Relaxed crystal structures

BaC2O4·H2O (C2/m), relaxed in PBE:
{"group": "C2/m", "cell": {"a": 10.305, "b": 7.978, "c": 6.987, "beta": 121.44}, "sites": [["Ba", "4i", 0.2173, 0, 0.3183], ["H", "8j", 0.0452, 0.3972, 0.8208], ["C", "8j", 0.1387, 0.0988, 0.76], ["O", "4i", 0.4756, 0, 0.2694], ["O", "8j", 0.0869, 0.1678, 0.8701], ["O", "8j", 0.1876, 0.1708, 0.6493]]}

MgC2O4 (P21/c), relaxed in PBE:
{"group": "P2_1/n", "cell": {"a": 5.839, "b": 5.209, "c": 5.413, "beta": 113.49}, "sites": [["Mg", "2a", 0, 0, 0], ["C", "4e", 0.0921, 0.115, 0.5456], ["O", "4e", 0.1821, 0.1961, 0.3807], ["O", "4e", 0.1378, 0.2045, 0.7758]]}

Mg(HCO2)2 (I-42d), relaxed in PBE:
{"group": "I-42d", "cell": {"a": 10.099, "c": 13.39}, "sites": [["Mg", "4a", 0, 0, 0], ["C", "8d", -0.0228, 0.25, 0.125], ["H", "8d", -0.1329, 0.25, 0.125], ["O", "16e", 0.0358, 0.1562, 0.0814]]}

H2Si2CO3 (C2), relaxed in PBE:
{"group": "I2", "cell": {"a": 7.714, "b": 4.834, "c": 5.135, "beta": 85.67}, "sites": [["Si", "4c", -0.1266, 0, -0.2499], ["C", "2a", 0, 0.166, 0], ["H", "4c", 0.0898, 0.3052, -0.1144], ["O", "2b", 0.5, 0.3905, 0], ["O", "4c", -0.2579, 0.235, -0.3628]]}

CH2B2O2 (I212121), relaxed in PBE:
{"group": "I2_12_12_1", "cell": {"a": 5.986, "b": 7.066, "c": 8.219}, "sites": [["B", "8d", 0.1769, 0.1544, 0.15], ["C", "4a", 0.3085, 0, 0.25], ["O", "4b", 0.25, 0.2118, 0], ["O", "4c", 0, 0.25, 0.2205], ["H", "8d", 0.4215, 0.0755, 0.334]]}

CH3B3O3 (I212121), relaxed in PBE:
{"group": "I2_12_12_1", "cell": {"a": 9.688, "b": 9.438, "c": 8.826}, "sites": [["B", "8d", 0.2097, 0.1033, 0.1448], ["C", "4a", 0.2939, 0, 0.25], ["O", "4b", 0.25, 0.1302, 0], ["O", "8d", 0.0975, 0.1766, 0.2046], ["B", "4c", 0, 0.25, 0.1236], ["H", "4c", 0, 0.25, -0.0125], ["H", "8d", 0.3631, 0.0649, 0.321]]}

CH3B3O3 (C2), relaxed in PBE:
{"group": "I2", "cell": {"a": 12.305, "b": 8.442, "c": 6.348, "beta": 88.78}, "sites": [["B", "4c", -0.061, 0.1066, 0.155], ["B", "4c", -0.0531, -0.1667, 0.3314], ["B", "4c", -0.2608, 0.1683, 0.1447], ["O", "4c", -0.0187, -0.0216, 0.2562], ["O", "2a", 0, 0.1808, 0], ["O", "2b", 0.5, 0.2696, 0], ["O", "4c", -0.1586, 0.1703, 0.2244], ["C", "4c", -0.3586, 0.2317, 0.2823], ["H", "4c", -0.2737, 0.11, -0.0267], ["H", "4c", -0.3317, 0.2838, 0.431], ["H", "4c", -0.4023, 0.1202, 0.3223]]}

C2H4B6O7 (C2), relaxed in PBE:
{"group": "I2", "cell": {"a": 7.99, "b": 10.322, "c": 11.761, "beta": 97.13}, "sites": [["B", "4c", -0.1502, 0, 0.1259], ["B", "4c", -0.4052, 0.1512, 0.0945], ["B", "4c", -0.1522, -0.1592, 0.2816], ["C", "4c", -0.0827, 0.0002, 0.0068], ["H", "4c", -0.1746, 0.0025, -0.0707], ["H", "4c", -0.3033, -0.1659, 0.2739], ["O", "4c", -0.2784, 0.0781, 0.1526], ["O", "2b", 0.5, 0.0995, 0], ["O", "4c", -0.0739, -0.0812, 0.211], ["O", "4c", -0.0516, -0.2322, 0.3609]]}
